Relaxed surfaces of CaBi5 (P-3m1)

Miller indices refer to the conventional cell with roughly a = 7.1 Å, c = 8.8 Å. A slab's termination, or an adsorbate's site, needn't be the most stable one. Unless it was free, the lattice is the bulk crystal's, which may come from another functional.

A (10-11) slab (30 Bi and 6 Ca atoms), relaxed in r2SCAN with the first 12 atoms held:
36
Lattice="7.0246 0 0 3.5123 10.6142 0 0 0 29.1251" pbc="T T F"
Bi 3.512 7.127 12.495
Bi 7.025 7.127 12.495
Bi 5.248 10.133 13.345
Bi 8.801 10.133 13.345
Bi 3.512 2.399 14.108
Ca 7.025 2.492 14.202
Bi 5.268 5.384 14.988
Bi 8.781 5.384 14.988
Ca 3.512 8.276 15.773
Bi 7.025 8.369 15.867
Bi 1.736 0.635 16.63
Bi 5.289 0.635 16.63
Bi 3.512 1.275 7.528
Bi 7.025 0.545 7.905
Bi 1.933 3.815 8.167
Bi 5.092 3.815 8.167
Ca 3.512 6.533 9.342
Bi 7.025 6.623 9.367
Bi 5.29 9.307 9.704
Bi 8.76 9.307 9.704
Ca 3.512 1.286 10.827
Bi 7.025 1.459 10.82
Bi 1.86 4.163 11.352
Bi 5.165 4.163 11.352
Bi 7.025 3.824 17.3
Bi 5.177 6.623 18.351
Bi 8.872 6.623 18.351
Bi 3.512 3.006 18.967
Bi 3.512 9.673 19.022
Ca 7.025 9.598 19.149
Ca 7.025 4.261 20.546
Bi 1.852 1.436 21.021
Bi 5.172 1.436 21.021
Bi 5.499 7.181 21.341
Bi 8.551 7.181 21.341
Bi 3.512 4.172 21.765

A (10-11) slab (60 Bi and 12 Ca atoms), relaxed in r2SCAN with the first 28 atoms held:
72
Lattice="7.0246 0 0 0 21.2283 0 0 0 29.9754" pbc="T T F"
Bi 1.736 6.646 12.495
Bi 5.289 6.646 12.495
Bi 1.777 17.26 12.495
Bi 5.248 17.26 12.495
Bi 3.512 9.527 13.258
Bi 0 20.141 13.258
Ca 0 9.619 13.352
Ca 3.512 20.233 13.352
Bi 1.756 1.897 14.137
Bi 5.268 1.897 14.137
Bi 1.756 12.512 14.137
Bi 5.268 12.512 14.137
Ca 0 4.79 14.923
Ca 3.512 15.404 14.923
Bi 3.512 4.882 15.017
Bi 0 15.497 15.017
Bi 1.736 7.763 15.78
Bi 5.289 7.763 15.78
Bi 1.777 18.377 15.78
Bi 5.248 18.377 15.78
Bi 0 0.154 16.63
Bi 3.512 0.154 16.63
Bi 0 10.768 16.63
Bi 3.512 10.768 16.63
Bi 1.777 3.16 17.48
Bi 5.248 3.16 17.48
Bi 1.736 13.774 17.48
Bi 5.289 13.774 17.48
Bi 3.512 2.684 7.529
Bi 1.532 21.009 7.809
Bi 5.492 21.009 7.809
Bi 1.847 5.487 8.066
Bi 5.178 5.487 8.066
Bi 1.782 16.084 8.226
Bi 5.242 16.084 8.226
Bi 0 12.407 8.379
Ca 0 2.69 8.806
Ca 3.512 13.234 8.874
Bi 3.512 18.259 9.77
Ca 0 18.597 9.815
Bi 0 8.039 9.872
Ca 3.512 7.884 9.952
Bi 3.512 4.072 10.243
Bi 0 14.755 10.347
Bi 1.721 10.821 10.601
Bi 5.304 10.821 10.601
Bi 1.721 0.495 10.799
Bi 5.303 0.495 10.799
Bi 0 3.742 11.888
Bi 3.512 14.065 11.951
Bi 3.512 16.689 18.006
Bi 0 6.176 18.12
Ca 0 16.687 18.19
Ca 3.512 6.174 18.264
Bi 1.911 19.459 19.519
Bi 5.114 19.459 19.519
Bi 3.512 11.24 19.714
Ca 3.512 1.495 19.782
Ca 0 11.635 19.754
Bi 0 1.978 20.042
Bi 1.715 8.565 20.021
Bi 5.309 8.565 20.021
Bi 1.694 14.481 20.623
Bi 5.331 14.481 20.623
Bi 1.886 4.617 20.856
Bi 5.138 4.617 20.856
Bi 0 16.913 21.403
Bi 3.512 18.384 22.063
Bi 3.512 7.213 22.227
Bi 1.92 21.064 22.23
Bi 5.104 21.064 22.23
Bi 0 6.749 22.251

A (0001) slab (20 Bi and 4 Ca atoms), relaxed in r2SCAN with the first 8 atoms held:
24
Lattice="7.0246 0 0 -3.5123 6.0835 0 0 0 29.6182" pbc="T T F"
Ca 0 4.056 13.281
Bi 1.777 1.026 13.41
Bi 5.248 1.026 13.41
Bi 3.512 4.032 13.41
Bi 0 2.052 16.208
Bi -1.736 5.058 16.208
Bi 1.736 5.058 16.208
Ca 3.512 2.028 16.337
Bi 0 2.022 7.005
Bi -1.761 5.073 7.005
Bi 1.761 5.073 7.005
Ca 3.512 2.028 7.93
Bi 0 0 9.314
Bi 3.512 0.025 10.711
Bi 1.778 3.029 10.711
Bi 5.247 3.029 10.711
Bi -1.734 3.054 18.908
Bi 1.734 3.054 18.908
Bi 0 6.058 18.908
Bi 0 0 20.304
Ca 0 4.056 21.688
Bi 1.751 1.011 22.613
Bi 5.274 1.011 22.613
Bi 3.512 4.062 22.613

A (01-11) slab (30 Bi and 6 Ca atoms), relaxed in r2SCAN with the first 18 atoms held:
36
Lattice="7.0246 0 0 -3.5123 10.6142 0 0 0 29.9754" pbc="T T F"
Bi 1.736 1.657 12.534
Bi 5.289 1.657 12.534
Bi 1.756 5.23 12.495
Bi 5.268 5.23 12.495
Bi -1.777 8.803 12.456
Bi 1.777 8.803 12.456
Ca 3.512 3.5 14.943
Bi 0 3.38 14.997
Bi 0 6.973 14.988
Bi 3.512 6.973 14.988
Ca 3.512 10.447 15.033
Bi 0 10.567 14.978
Bi 1.777 1.676 17.441
Bi 5.248 1.676 17.441
Bi 1.777 5.144 17.519
Bi 5.248 5.144 17.519
Bi -1.756 8.717 17.48
Bi 1.756 8.717 17.48
Bi -1.729 9.091 7.65
Bi 4.126 2.659 7.847
Bi 1.491 8.903 7.815
Bi 2.242 4.509 9.322
Bi 3.445 0.26 9.643
Bi 3.667 7.446 9.738
Bi -0.687 3.465 9.813
Ca 6.956 0.197 10.039
Ca -0.008 6.942 10.091
Ca 3.443 3.136 19.936
Ca -0.008 7.005 19.884
Bi 3.667 6.501 20.237
Bi -0.687 10.482 20.162
Bi -0.067 3.073 20.332
Bi 2.242 9.438 20.653
Bi 0.614 0.673 22.129
Bi 1.491 5.044 22.161
Bi 5.296 4.856 22.326
